Relaxed structures from a DFT study of Si at the coincidence interface of Ru(0001) with N-terminated TiN(111)

They can include metastable forms and reference structures, such as a clean host or a free molecule. Learned potentials proposed many of the starting structures, and made any amorphous part.

A periodic cell (N52Ru95SiTi39), relaxed in r2SCAN with the first 42 atoms held:
187
Lattice="10.8172 0 0 -5.4086 9.368 0 0 0 21.232" pbc="T T T"
Ti 9.142 0.447 17.533
Ti 2.053 4.12 17.533
Ti -0.006 6.266 17.526
Ti 2.904 6.96 17.526
Ti -2.039 8.423 17.533
Ti 0.849 9.133 17.526
Ti 4.146 1.973 17.613
Ti 7.047 2.635 17.568
Ti -0.863 3.334 17.613
Ti 4.995 4.84 17.568
Ti -2.886 5.515 17.568
Ti 5.872 7.684 17.613
Ti 1.249 1.207 17.658
N 6.658 4.33 18.434
N 5.812 1.442 18.498
N 8.687 2.13 18.496
N 3.737 3.673 18.496
N -1.236 5.042 18.498
N 4.58 6.506 18.498
N -3.269 7.188 18.496
N 1.652 5.78 18.646
N -0.401 7.94 18.646
N 2.496 8.638 18.646
N 2.963 0.699 18.653
N 0.832 2.946 18.653
N 5.36 9.345 18.653
Ru 1.287 4.35 20.306
Ru -1.457 8.971 20.306
Ru 3.917 9.037 20.306
Ru 2.669 1.918 20.371
Ru 5.381 1.933 20.412
Ru 8.085 2.048 20.424
Ru -0.076 2.082 20.371
Ru 3.967 4.235 20.424
Ru 6.658 4.33 20.426
Ru -1.445 4.423 20.412
Ru 2.571 6.641 20.393
Ru 5.22 6.634 20.412
Ru -2.897 6.708 20.424
Ru -0.116 6.714 20.393
Ru -4.254 8.991 20.371
Ru 1.291 9.004 20.393
Ru -0.112 0.432 1.21
Ru 2.591 0.416 1.209
Ru 5.289 0.412 1.223
Ru 8.01 0.426 1.212
Ru 3.947 2.749 1.241
Ru -1.445 2.771 1.25
Ru 1.256 2.765 1.208
Ru -0.09 5.104 1.222
Ru 2.597 5.102 1.214
Ru 1.245 7.449 1.21
Ru -4.179 7.46 1.241
Ru -1.464 7.453 1.211
Ru 3.945 7.466 1.226
Ru 6.658 2.772 1.25
Ru -2.819 5.109 1.252
Ru 5.305 5.101 1.253
Ru -0.114 6.667 3.341
Ru 2.593 6.661 3.346
Ru -1.464 9.001 3.343
Ru 1.242 9.007 3.341
Ru -0.106 1.985 3.359
Ru 2.597 1.974 3.358
Ru 5.304 1.974 3.359
Ru 8.001 1.983 3.36
Ru -1.462 4.332 3.362
Ru 1.247 4.323 3.354
Ru 3.949 4.317 3.362
Ru 6.651 4.322 3.376
Ru -2.821 6.664 3.354
Ru 5.288 6.659 3.362
Ru -4.172 9.004 3.356
Ru 3.939 9.013 3.355
Ru -0.114 0.399 5.489
Ru 2.589 0.421 5.505
Ru 5.288 0.419 5.528
Ru 7.993 0.412 5.507
Ru -1.478 2.748 5.51
Ru 1.232 2.76 5.496
Ru 3.932 2.76 5.502
Ru 6.632 2.763 5.508
Ru -2.825 5.092 5.509
Ru -0.111 5.101 5.513
Ru 2.585 5.101 5.52
Ru 5.299 5.104 5.514
Ru -4.169 7.441 5.499
Ru -1.469 7.44 5.517
Ru 1.234 7.442 5.512
Ru 3.943 7.447 5.525
Ru -0.141 1.965 7.585
Ru 2.57 1.98 7.611
Ru -1.481 4.29 7.624
Ru 1.234 4.307 7.623
Ru 3.96 4.33 7.643
Ru -2.825 6.622 7.638
Ru -0.118 6.659 7.639
Ru 2.582 6.665 7.648
Ru -4.168 8.993 7.6
Ru -1.482 8.995 7.627
Ru 1.221 8.989 7.647
Ru 3.935 9.011 7.627
Ru 5.285 1.984 7.664
Ru 7.972 1.996 7.653
Ru 6.642 4.308 7.678
Ru 5.294 6.649 7.659
Ru -0.075 0.345 9.66
Ru 7.973 0.325 9.701
Ru 5.278 0.429 9.715
Ru 2.597 0.472 9.663
Si 9.29 2.562 9.735
Ru 1.133 2.758 9.676
Ru 3.85 2.838 9.688
Ru -0.148 5.077 9.691
Ru 2.536 5.13 9.693
Ru -4.063 7.443 9.69
Ru -1.437 7.441 9.691
Ru 1.209 7.413 9.71
Ru 3.967 7.444 9.707
Ru 6.517 2.722 9.84
Ru -2.734 4.98 9.805
Ru 5.287 5.189 9.822
N 6.66 4.332 11.29
N -0.374 7.955 11.446
N 5.863 1.439 11.473
N 8.86 2.244 11.481
N -1.244 5.08 11.472
N 1.663 5.801 11.477
N 4.557 6.487 11.476
N 2.515 8.651 11.488
N 10.791 0.036 11.641
N 2.93 0.7 11.623
N 0.859 2.911 11.649
N 3.736 3.58 11.579
N -3.327 7.251 11.573
Ti 7.542 0.977 12.516
Ti 2.521 2.382 12.512
Ti 5.429 3.107 12.516
Ti 0.426 4.607 12.53
Ti 3.312 5.269 12.531
Ti 6.218 6.033 12.496
Ti -1.662 6.78 12.536
Ti 4.147 8.175 12.548
Ti -3.764 8.903 12.507
Ti 4.615 0.239 12.551
Ti -0.365 1.712 12.563
Ti 8.362 3.905 12.558
Ti 1.259 7.463 12.57
N 9.161 0.493 13.848
N 4.177 1.943 13.845
N 7.087 2.663 13.794
N 5.01 4.818 13.806
N -2.907 5.541 13.809
N 0.004 6.26 13.824
N 2.924 6.976 13.828
N 5.837 7.688 13.844
N 0.854 9.155 13.815
N 1.264 1.212 13.9
N -0.836 3.385 13.854
N 2.079 4.101 13.857
N -2.06 8.43 13.851
Ti 5.836 1.441 15.031
Ti 8.729 2.17 15.038
Ti 3.754 3.626 15.039
Ti 6.665 4.336 15.008
Ti -1.223 5.067 15.039
Ti 1.675 5.804 15.038
Ti 4.571 6.507 15.035
Ti -3.309 7.202 15.028
Ti -0.385 7.931 15.039
Ti 2.481 8.655 15.035
Ti 0.007 0.002 15.081
Ti 2.923 0.736 15.07
Ti 0.829 2.907 15.076
N 7.5 0.967 16.239
N 5.41 3.132 16.212
N 8.33 3.853 16.213
N 3.326 5.293 16.238
N 6.246 6.022 16.212
N -1.653 6.748 16.239
N 4.586 0.251 16.253
N -0.399 1.69 16.285
N 2.494 2.403 16.284
N 0.422 4.58 16.257
N 1.254 7.458 16.262
N 4.164 8.174 16.255
N -3.743 8.909 16.284

A periodic cell (N52Ru95SiTi39), relaxed in r2SCAN with the first 42 atoms held:
187
Lattice="10.8172 0 0 -5.4086 9.368 0 0 0 21.232" pbc="T T T"
Ti 9.142 0.447 17.533
Ti 2.053 4.12 17.533
Ti -0.006 6.266 17.526
Ti 2.904 6.96 17.526
Ti -2.039 8.423 17.533
Ti 0.849 9.133 17.526
Ti 4.146 1.973 17.613
Ti 7.047 2.635 17.568
Ti -0.863 3.334 17.613
Ti 4.995 4.84 17.568
Ti -2.886 5.515 17.568
Ti 5.872 7.684 17.613
Ti 1.249 1.207 17.658
N 6.658 4.33 18.434
N 5.812 1.442 18.498
N 8.687 2.13 18.496
N 3.737 3.673 18.496
N -1.236 5.042 18.498
N 4.58 6.506 18.498
N -3.269 7.188 18.496
N 1.652 5.78 18.646
N -0.401 7.94 18.646
N 2.496 8.638 18.646
N 2.963 0.699 18.653
N 0.832 2.946 18.653
N 5.36 9.345 18.653
Ru 1.287 4.35 20.306
Ru -1.457 8.971 20.306
Ru 3.917 9.037 20.306
Ru 2.669 1.918 20.371
Ru 5.381 1.933 20.412
Ru 8.085 2.048 20.424
Ru -0.076 2.082 20.371
Ru 3.967 4.235 20.424
Ru 6.658 4.33 20.426
Ru -1.445 4.423 20.412
Ru 2.571 6.641 20.393
Ru 5.22 6.634 20.412
Ru -2.897 6.708 20.424
Ru -0.116 6.714 20.393
Ru -4.254 8.991 20.371
Ru 1.291 9.004 20.393
Ru -0.107 0.435 1.224
Ru 2.593 0.419 1.208
Ru 5.294 0.415 1.224
Ru 8.014 0.432 1.21
Ru -1.442 2.775 1.24
Ru 1.259 2.766 1.208
Ru 3.948 2.751 1.242
Ru -0.089 5.108 1.222
Ru 2.601 5.105 1.214
Ru -4.176 7.462 1.239
Ru -1.46 7.454 1.212
Ru 1.247 7.452 1.209
Ru 3.948 7.467 1.224
Ru 6.662 2.773 1.253
Ru -2.817 5.111 1.251
Ru 5.306 5.105 1.253
Ru 1.254 4.331 3.341
Ru -0.108 6.67 3.343
Ru 2.599 6.666 3.342
Ru -1.457 9.005 3.341
Ru 1.248 9.012 3.342
Ru 3.944 9.016 3.345
Ru -0.103 1.991 3.359
Ru 2.602 1.977 3.374
Ru 5.311 1.979 3.363
Ru 8.009 1.988 3.369
Ru -1.458 4.34 3.358
Ru 3.954 4.324 3.361
Ru 6.656 4.327 3.367
Ru -2.813 6.667 3.354
Ru 5.292 6.665 3.374
Ru -4.166 9.01 3.358
Ru -0.106 0.418 5.502
Ru 2.599 0.426 5.496
Ru 5.297 0.426 5.523
Ru 8 0.423 5.51
Ru -1.464 2.763 5.493
Ru 1.244 2.771 5.49
Ru 3.943 2.768 5.508
Ru 6.645 2.771 5.516
Ru -2.813 5.098 5.509
Ru -0.108 5.103 5.525
Ru 2.596 5.113 5.516
Ru 5.308 5.115 5.517
Ru -4.16 7.444 5.493
Ru -1.457 7.448 5.519
Ru 1.245 7.449 5.517
Ru 3.951 7.451 5.519
Ru -0.113 1.952 7.58
Ru 2.584 1.982 7.613
Ru 7.981 1.991 7.639
Ru -1.468 4.317 7.65
Ru 1.252 4.323 7.611
Ru 3.972 4.342 7.643
Ru -2.81 6.636 7.632
Ru -4.18 9.02 7.6
Ru -1.466 9.004 7.618
Ru 1.229 9 7.646
Ru 3.969 9.035 7.614
Ru 5.3 1.993 7.661
Ru 6.651 4.325 7.687
Ru -0.099 6.658 7.653
Ru 2.594 6.68 7.651
Ru 5.306 6.668 7.662
Ru 5.289 0.446 9.713
Ru 7.971 0.376 9.688
Ru 2.623 0.473 9.666
Ru -1.488 2.628 9.693
Ru 1.18 2.749 9.658
Ru 3.868 2.845 9.691
Ru -0.138 5.06 9.708
Ru 2.559 5.143 9.692
Ru -4.053 7.444 9.688
Ru 1.242 7.446 9.733
Ru -1.422 7.465 9.686
Ru 3.989 7.47 9.723
Si -0.03 0.353 9.79
Ru 6.58 2.714 9.808
Ru -2.731 5.048 9.791
Ru 5.295 5.206 9.808
N 6.658 4.331 11.297
N 5.852 1.432 11.478
N -1.239 5.094 11.48
N 1.648 5.795 11.462
N 4.551 6.496 11.482
N -0.387 7.952 11.456
N 2.508 8.634 11.462
N -0.033 0.067 11.569
N 2.912 0.701 11.632
N 8.791 2.167 11.59
N 0.848 2.901 11.636
N 3.728 3.579 11.577
N -3.347 7.251 11.587
Ti 4.601 0.234 12.55
Ti 7.535 0.96 12.52
Ti 2.501 2.383 12.506
Ti 5.42 3.096 12.502
Ti 8.351 3.882 12.481
Ti 0.427 4.6 12.548
Ti 3.306 5.269 12.522
Ti 6.21 6.03 12.489
Ti -1.665 6.777 12.533
Ti -3.764 8.904 12.522
Ti -0.407 1.741 12.592
Ti 1.257 7.459 12.573
Ti 4.139 8.167 12.57
N 4.17 1.94 13.845
N 7.071 2.66 13.807
N 5.004 4.815 13.805
N -2.915 5.526 13.806
N -0.003 6.259 13.824
N 2.916 6.972 13.824
N 5.829 7.693 13.836
N 0.839 9.143 13.826
N 9.156 0.479 13.857
N 1.249 1.21 13.901
N -0.842 3.387 13.851
N 2.074 4.1 13.854
N -2.071 8.425 13.85
Ti 5.825 1.432 15.036
Ti 8.723 2.167 15.046
Ti 3.745 3.623 15.037
Ti 6.658 4.336 15.002
Ti -1.227 5.053 15.032
Ti 1.674 5.808 15.036
Ti 4.564 6.505 15.033
Ti -3.322 7.213 15.037
Ti -0.401 7.919 15.04
Ti 2.477 8.654 15.04
Ti 0.004 -0.001 15.078
Ti 2.923 0.737 15.073
Ti 0.832 2.899 15.084
N 7.493 0.966 16.242
N 5.408 3.13 16.209
N 8.324 3.853 16.213
N 3.324 5.291 16.238
N 6.243 6.016 16.209
N -1.661 6.743 16.237
N 4.583 0.248 16.255
N -0.403 1.689 16.287
N 2.493 2.402 16.286
N 0.418 4.578 16.256
N 1.249 7.455 16.263
N 4.161 8.173 16.255
N -3.747 8.906 16.284

A periodic cell (N52Ru95SiTi39), relaxed in r2SCAN with the first 42 atoms held:
187
Lattice="10.8172 0 0 -5.4086 9.368 0 0 0 21.232" pbc="T T T"
Ti 9.142 0.447 17.533
Ti 2.053 4.12 17.533
Ti -0.006 6.266 17.526
Ti 2.904 6.96 17.526
Ti -2.039 8.423 17.533
Ti 0.849 9.133 17.526
Ti 4.146 1.973 17.613
Ti 7.047 2.635 17.568
Ti -0.863 3.334 17.613
Ti 4.995 4.84 17.568
Ti -2.886 5.515 17.568
Ti 5.872 7.684 17.613
Ti 1.249 1.207 17.658
N 6.658 4.33 18.434
N 5.812 1.442 18.498
N 8.687 2.13 18.496
N 3.737 3.673 18.496
N -1.236 5.042 18.498
N 4.58 6.506 18.498
N -3.269 7.188 18.496
N 1.652 5.78 18.646
N -0.401 7.94 18.646
N 2.496 8.638 18.646
N 2.963 0.699 18.653
N 0.832 2.946 18.653
N 5.36 9.345 18.653
Ru 1.287 4.35 20.306
Ru -1.457 8.971 20.306
Ru 3.917 9.037 20.306
Ru 2.669 1.918 20.371
Ru 5.381 1.933 20.412
Ru 8.085 2.048 20.424
Ru -0.076 2.082 20.371
Ru 3.967 4.235 20.424
Ru 6.658 4.33 20.426
Ru -1.445 4.423 20.412
Ru 2.571 6.641 20.393
Ru 5.22 6.634 20.412
Ru -2.897 6.708 20.424
Ru -0.116 6.714 20.393
Ru -4.254 8.991 20.371
Ru 1.291 9.004 20.393
Ru -0.111 0.432 1.208
Ru 2.592 0.414 1.211
Ru 5.292 0.409 1.222
Ru 8.011 0.424 1.222
Ru 3.949 2.745 1.241
Ru -1.441 2.769 1.24
Ru 1.256 2.761 1.212
Ru 6.659 2.768 1.25
Ru -2.816 5.106 1.249
Ru -0.088 5.101 1.224
Ru 2.598 5.101 1.215
Ru 5.304 5.098 1.249
Ru -1.462 7.449 1.212
Ru 1.246 7.445 1.21
Ru -4.176 7.458 1.238
Ru 3.944 7.46 1.224
Ru -0.109 6.658 3.345
Ru -1.462 8.993 3.343
Ru 1.244 9.001 3.347
Ru 3.945 9.006 3.348
Ru -0.106 1.977 3.369
Ru 2.597 1.968 3.362
Ru 5.308 1.966 3.367
Ru 8.006 1.977 3.357
Ru -1.458 4.327 3.358
Ru 1.249 4.317 3.353
Ru 3.951 4.311 3.357
Ru 6.653 4.319 3.361
Ru -2.816 6.656 3.352
Ru 2.595 6.657 3.358
Ru 5.294 6.651 3.355
Ru -4.169 9 3.355
Ru -0.106 0.403 5.496
Ru 2.595 0.412 5.5
Ru 5.296 0.407 5.522
Ru 7.995 0.396 5.528
Ru -1.466 2.742 5.499
Ru 1.228 2.747 5.506
Ru 3.937 2.75 5.502
Ru 6.63 2.755 5.497
Ru -2.813 5.079 5.512
Ru -0.114 5.086 5.526
Ru 2.59 5.099 5.52
Ru 5.305 5.094 5.502
Ru -4.162 7.43 5.497
Ru -1.457 7.431 5.514
Ru 1.242 7.428 5.518
Ru 3.946 7.421 5.504
Ru -0.129 1.944 7.617
Ru 2.579 1.97 7.611
Ru 7.954 1.957 7.597
Ru 1.243 4.3 7.624
Ru 3.961 4.315 7.63
Ru -2.81 6.613 7.634
Ru 5.304 6.638 7.642
Ru -4.154 8.981 7.598
Ru -1.468 8.984 7.616
Ru 3.945 8.976 7.608
Ru 5.284 1.971 7.654
Ru -1.473 4.281 7.659
Ru 6.652 4.301 7.668
Ru -0.095 6.647 7.662
Ru 2.588 6.667 7.672
Ru 1.249 8.984 7.675
Ru -0.049 0.343 9.661
Si 8.061 0.277 9.667
Ru 5.272 0.447 9.727
Ru 2.619 0.458 9.653
Ru 9.231 2.533 9.7
Ru 1.159 2.742 9.665
Ru 3.858 2.836 9.691
Ru -0.143 5.059 9.702
Ru 2.557 5.109 9.691
Ru 5.332 5.138 9.736
Ru -4.058 7.428 9.687
Ru -1.431 7.449 9.677
Ru 4.02 7.383 9.736
Ru 6.539 2.724 9.793
Ru -2.745 5.003 9.79
Ru 1.221 7.401 9.858
N 6.676 4.339 11.347
N 2.518 8.731 11.294
N -0.371 7.961 11.438
N 5.875 1.437 11.486
N -1.235 5.11 11.479
N 1.66 5.827 11.46
N 4.53 6.491 11.513
N 10.786 0.038 11.63
N 2.93 0.702 11.624
N 8.776 2.207 11.639
N 0.864 2.927 11.634
N 3.724 3.602 11.574
N -3.335 7.256 11.576
Ti -0.389 1.73 12.512
Ti 2.517 2.386 12.509
Ti 5.426 3.114 12.469
Ti 8.368 3.915 12.511
Ti 0.43 4.618 12.54
Ti 3.303 5.283 12.548
Ti 6.208 6.034 12.468
Ti -1.66 6.798 12.538
Ti -3.768 8.913 12.51
Ti 4.613 0.253 12.552
Ti 7.527 1.009 12.6
Ti 1.247 7.472 12.599
Ti 4.159 8.186 12.561
N 4.172 1.948 13.842
N 7.07 2.67 13.816
N 5.004 4.824 13.809
N -2.908 5.542 13.811
N 0.005 6.274 13.823
N 2.915 6.993 13.819
N 5.825 7.698 13.837
N 0.846 9.151 13.821
N 9.161 0.49 13.86
N 1.254 1.22 13.896
N -0.831 3.393 13.857
N 2.075 4.109 13.856
N -2.067 8.436 13.853
Ti 5.825 1.435 15.042
Ti 3.747 3.624 15.038
Ti 6.66 4.332 14.995
Ti -1.216 5.081 15.04
Ti 1.677 5.814 15.038
Ti 4.561 6.518 15.035
Ti -3.325 7.215 15.034
Ti -0.389 7.939 15.037
Ti 2.478 8.657 15.042
Ti -0.004 0.015 15.071
Ti 2.922 0.733 15.074
Ti 8.74 2.174 15.05
Ti 0.833 2.911 15.073
N 7.498 0.973 16.242
N 5.408 3.136 16.211
N 8.332 3.862 16.211
N 3.326 5.293 16.238
N 6.243 6.024 16.209
N -1.662 6.749 16.238
N 4.579 0.254 16.259
N -0.399 1.695 16.289
N 2.494 2.405 16.284
N 0.421 4.583 16.255
N 1.251 7.461 16.265
N 4.162 8.178 16.255
N -3.747 8.913 16.285

A periodic cell (N52Ru95SiTi39), relaxed in r2SCAN with the first 42 atoms held:
187
Lattice="10.8172 0 0 -5.4086 9.368 0 0 0 21.232" pbc="T T T"
Ti 9.142 0.447 17.533
Ti 2.053 4.12 17.533
Ti -0.006 6.266 17.526
Ti 2.904 6.96 17.526
Ti -2.039 8.423 17.533
Ti 0.849 9.133 17.526
Ti 4.146 1.973 17.613
Ti 7.047 2.635 17.568
Ti -0.863 3.334 17.613
Ti 4.995 4.84 17.568
Ti -2.886 5.515 17.568
Ti 5.872 7.684 17.613
Ti 1.249 1.207 17.658
N 6.658 4.33 18.434
N 5.812 1.442 18.498
N 8.687 2.13 18.496
N 3.737 3.673 18.496
N -1.236 5.042 18.498
N 4.58 6.506 18.498
N -3.269 7.188 18.496
N 1.652 5.78 18.646
N -0.401 7.94 18.646
N 2.496 8.638 18.646
N 2.963 0.699 18.653
N 0.832 2.946 18.653
N 5.36 9.345 18.653
Ru 1.287 4.35 20.306
Ru -1.457 8.971 20.306
Ru 3.917 9.037 20.306
Ru 2.669 1.918 20.371
Ru 5.381 1.933 20.412
Ru 8.085 2.048 20.424
Ru -0.076 2.082 20.371
Ru 3.967 4.235 20.424
Ru 6.658 4.33 20.426
Ru -1.445 4.423 20.412
Ru 2.571 6.641 20.393
Ru 5.22 6.634 20.412
Ru -2.897 6.708 20.424
Ru -0.116 6.714 20.393
Ru -4.254 8.991 20.371
Ru 1.291 9.004 20.393
Ru -0.101 0.425 1.21
Ru 2.599 0.408 1.211
Ru 5.3 0.404 1.225
Ru 8.018 0.419 1.211
Ru 3.955 2.742 1.242
Ru -1.434 2.766 1.24
Ru 1.265 2.754 1.212
Ru -2.808 5.1 1.25
Ru -0.081 5.096 1.222
Ru 2.607 5.093 1.213
Ru -1.454 7.444 1.214
Ru 1.253 7.443 1.208
Ru -4.169 7.454 1.239
Ru 3.954 7.454 1.234
Ru 6.666 2.763 1.25
Ru 5.313 5.091 1.25
Ru 1.267 4.305 3.343
Ru -0.093 6.647 3.344
Ru 2.613 6.643 3.346
Ru -1.445 8.983 3.346
Ru 3.96 8.995 3.342
Ru -0.087 1.968 3.358
Ru 2.616 1.957 3.366
Ru 5.326 1.958 3.363
Ru 8.022 1.969 3.355
Ru -1.444 4.316 3.361
Ru 3.969 4.301 3.37
Ru 6.673 4.302 3.362
Ru -2.796 6.644 3.352
Ru 5.312 6.642 3.36
Ru -4.153 8.988 3.367
Ru 1.263 8.988 3.353
Ru -0.082 0.382 5.497
Ru 2.619 0.39 5.504
Ru 5.32 0.386 5.529
Ru 8.016 0.387 5.502
Ru -1.44 2.717 5.505
Ru 1.259 2.727 5.504
Ru 3.97 2.732 5.51
Ru 6.669 2.728 5.51
Ru -2.789 5.059 5.514
Ru -0.084 5.064 5.529
Ru 2.62 5.066 5.512
Ru 5.33 5.068 5.502
Ru -4.128 7.417 5.488
Ru -1.43 7.412 5.516
Ru 1.266 7.413 5.508
Ru 3.977 7.406 5.524
Ru -0.084 1.917 7.61
Ru 2.621 1.94 7.616
Ru 8.009 1.936 7.641
Ru 1.275 4.273 7.622
Ru -2.768 6.588 7.624
Ru -0.063 6.61 7.649
Ru 2.645 6.627 7.64
Ru 5.342 6.612 7.637
Ru -4.133 8.957 7.609
Ru -1.439 8.96 7.628
Ru 3.969 8.951 7.58
Ru 5.335 1.936 7.668
Ru -1.441 4.262 7.658
Ru 4.003 4.294 7.65
Ru 6.675 4.267 7.685
Ru 1.263 8.948 7.653
Ru -0.081 0.264 9.671
Ru 8.024 0.264 9.709
Ru 2.631 0.427 9.663
Ru 5.307 0.365 9.742
Ru -1.478 2.586 9.69
Ru 1.207 2.719 9.66
Ru 3.908 2.789 9.701
Ru -0.109 5.034 9.712
Ru 2.602 5.073 9.706
Si 4.113 7.346 9.693
Ru -3.967 7.409 9.682
Ru -1.365 7.414 9.678
Ru 1.289 7.361 9.732
Ru 6.637 2.619 9.801
Ru -2.71 5.012 9.791
Ru 5.341 5.136 9.81
N 6.667 4.362 11.319
N 1.625 5.836 11.438
N 4.465 6.597 11.383
N 5.814 1.464 11.469
N 3.693 3.634 11.546
N -1.25 5.116 11.473
N -0.412 7.985 11.461
N 2.904 0.715 11.627
N 8.773 2.224 11.594
N 0.847 2.941 11.623
N -3.37 7.269 11.598
N 2.463 8.695 11.551
N 10.769 0.046 11.658
Ti 7.501 1.02 12.506
Ti -0.401 1.754 12.517
Ti 2.5 2.408 12.504
Ti 5.392 3.147 12.481
Ti 8.328 3.931 12.506
Ti 3.268 5.31 12.536
Ti 6.165 6.067 12.461
Ti -1.682 6.8 12.539
Ti -3.792 8.931 12.517
Ti 4.583 0.258 12.567
Ti 0.409 4.627 12.555
Ti 1.234 7.492 12.575
Ti 4.1 8.244 12.607
N 4.155 1.966 13.838
N 7.052 2.689 13.809
N -0.85 3.402 13.849
N 2.059 4.122 13.845
N 4.986 4.847 13.781
N -2.933 5.557 13.802
N -0.019 6.281 13.828
N 2.898 6.993 13.83
N 5.81 7.704 13.848
N 0.818 9.169 13.836
N 9.136 0.514 13.868
N 1.238 1.233 13.898
N -2.085 8.445 13.859
Ti 5.808 1.459 15.037
Ti 8.72 2.181 15.036
Ti 3.735 3.644 15.027
Ti 6.643 4.356 14.997
Ti -1.238 5.077 15.041
Ti 1.657 5.822 15.041
Ti 4.552 6.519 15.033
Ti -3.332 7.226 15.035
Ti -0.413 7.934 15.049
Ti 2.454 8.665 15.049
Ti -0.004 0.019 15.085
Ti 2.91 0.754 15.075
Ti 0.825 2.922 15.068
N 7.485 0.981 16.24
N 5.398 3.145 16.208
N 8.315 3.866 16.208
N 3.316 5.303 16.237
N 6.231 6.031 16.209
N -1.67 6.751 16.241
N 4.574 0.262 16.256
N -0.41 1.703 16.284
N 2.485 2.413 16.284
N 0.409 4.585 16.256
N 1.24 7.465 16.269
N 4.153 8.185 16.255
N -3.754 8.92 16.288
